Relaxed surfaces of Hf2ZnN (P63/mmc)

Miller indices refer to the conventional cell with roughly a = 3.2 Å, c = 14.4 Å. A slab's termination, or an adsorbate's site, needn't be the most stable one. Unless it was free, the lattice is the bulk crystal's, which may come from another functional.

A (0001) slab (4 Hf, 2 N and 2 Zn atoms), relaxed in RPBE with the first 4 atoms held:
8
Lattice="3.2592 0 0 -1.6296 2.8225 0 0 0 26.8001" pbc="T T F"
Zn 1.63 0.941 6.301
Hf 0 1.882 8.492
N 0 0 9.768
Hf 1.63 0.941 11.014
Zn 0 1.882 13.294
Hf 1.63 0.941 15.576
N 0 0 16.79
Hf 0 1.882 18.076

A (0001) slab with H added as an adsorbate (1 H, 16 Hf, 8 N and 8 Zn atoms), relaxed in RPBE with the first 16 atoms held:
33
Lattice="6.5183 0 0 -3.2592 5.645 0 0 0 26.8001" pbc="T T F"
Zn 1.63 0.941 6.301
Zn 4.889 0.941 6.301
Zn 0 3.763 6.301
Zn 3.259 3.763 6.301
Hf 0 1.882 8.492
Hf 3.259 1.882 8.492
Hf -1.63 4.704 8.492
Hf 1.63 4.704 8.492
N 0 0 9.768
N 3.259 0 9.768
N -1.63 2.823 9.768
N 1.63 2.823 9.768
Hf 1.63 0.941 11.014
Hf 4.889 0.941 11.014
Hf 0 3.763 11.014
Hf 3.259 3.763 11.014
Zn -0.01 1.887 13.29
Zn 3.269 1.887 13.29
Zn -1.63 4.693 13.29
Zn 1.63 4.704 13.286
Hf 1.63 0.941 15.555
Hf 4.889 0.94 15.572
Hf 0.001 3.764 15.572
Hf 3.259 3.764 15.572
N 0.013 0.007 16.793
N 3.246 0.007 16.793
N -1.63 2.823 16.776
N 1.63 2.808 16.793
Hf -0.011 1.888 18.056
Hf 3.27 1.888 18.056
Hf -1.63 4.691 18.056
Hf 1.63 4.704 18.059
H 1.63 0.941 18.998

A (0001) slab with H added as an adsorbate (1 H, 16 Hf, 8 N and 8 Zn atoms), relaxed in RPBE with the first 16 atoms held:
33
Lattice="6.5183 0 0 -3.2592 5.645 0 0 0 26.8001" pbc="T T F"
Zn 1.63 0.941 6.301
Zn 4.889 0.941 6.301
Zn 0 3.763 6.301
Zn 3.259 3.763 6.301
Hf 0 1.882 8.492
Hf 3.259 1.882 8.492
Hf -1.63 4.704 8.492
Hf 1.63 4.704 8.492
N 0 0 9.768
N 3.259 0 9.768
N -1.63 2.823 9.768
N 1.63 2.823 9.768
Hf 1.63 0.941 11.014
Hf 4.889 0.941 11.014
Hf 0 3.763 11.014
Hf 3.259 3.763 11.014
Zn 0 1.885 13.292
Zn 3.259 1.882 13.283
Zn -1.627 4.703 13.292
Zn 1.627 4.703 13.292
Hf 1.632 0.942 15.568
Hf 4.886 0.942 15.568
Hf 0 3.763 15.574
Hf 3.259 3.76 15.568
N 0 0 16.748
N -1.62 2.828 16.795
N 1.62 2.828 16.795
N 0 5.634 16.795
Hf 0 1.858 18.085
Hf 3.259 1.882 18.053
Hf -1.65 4.716 18.085
Hf 1.65 4.716 18.085
H 0 0 19.208

A (0001) slab with S added as an adsorbate (16 Hf, 8 N, 1 S and 8 Zn atoms), relaxed in RPBE with the first 16 atoms held:
33
Lattice="6.5183 0 0 -3.2592 5.645 0 0 0 26.8001" pbc="T T F"
Zn 1.63 0.941 6.301
Zn 4.889 0.941 6.301
Zn 0 3.763 6.301
Zn 3.259 3.763 6.301
Hf 0 1.882 8.492
Hf 3.259 1.882 8.492
Hf -1.63 4.704 8.492
Hf 1.63 4.704 8.492
N 0 0 9.768
N 3.259 0 9.768
N -1.63 2.823 9.768
N 1.63 2.823 9.768
Hf 1.63 0.941 11.014
Hf 4.889 0.941 11.014
Hf 0 3.763 11.014
Hf 3.259 3.763 11.014
Zn -0.002 1.881 13.295
Zn 3.261 1.881 13.295
Zn -1.63 4.704 13.287
Zn 1.63 4.706 13.295
Hf 1.63 0.939 15.567
Hf 4.889 0.941 15.575
Hf -0.002 3.764 15.567
Hf 3.261 3.765 15.567
N 3.275 0.009 16.817
N 6.503 0.009 16.817
N 1.63 2.823 16.765
N 4.889 2.804 16.817
Hf -1.629 4.704 18.044
Hf 0.016 1.891 18.094
Hf 3.244 1.89 18.094
Hf 1.629 4.686 18.094
S 4.89 0.942 19.825

A (0001) slab with S added as an adsorbate (16 Hf, 8 N, 1 S and 8 Zn atoms), relaxed in RPBE with the first 16 atoms held:
33
Lattice="6.5183 0 0 -3.2592 5.645 0 0 0 26.8001" pbc="T T F"
Zn 1.63 0.941 6.301
Zn 4.889 0.941 6.301
Zn 0 3.763 6.301
Zn 3.259 3.763 6.301
Hf 0 1.882 8.492
Hf 3.259 1.882 8.492
Hf -1.63 4.704 8.492
Hf 1.63 4.704 8.492
N 0 0 9.768
N 3.259 0 9.768
N -1.63 2.823 9.768
N 1.63 2.823 9.768
Hf 1.63 0.941 11.014
Hf 4.889 0.941 11.014
Hf 0 3.763 11.014
Hf 3.259 3.763 11.014
Zn 0 1.885 13.295
Zn 3.259 1.882 13.283
Zn -1.627 4.702 13.295
Zn 1.627 4.702 13.295
Hf 1.63 0.941 15.571
Hf 4.889 0.941 15.571
Hf 0 3.763 15.609
Hf 3.259 3.763 15.571
N 0 0 16.759
N 3.259 0.01 16.775
N 1.638 2.818 16.775
N 4.88 2.818 16.775
Hf 3.259 1.882 18.031
Hf 0 1.882 18.113
Hf -1.629 4.704 18.113
Hf 1.629 4.704 18.113
S 0 0 19.86
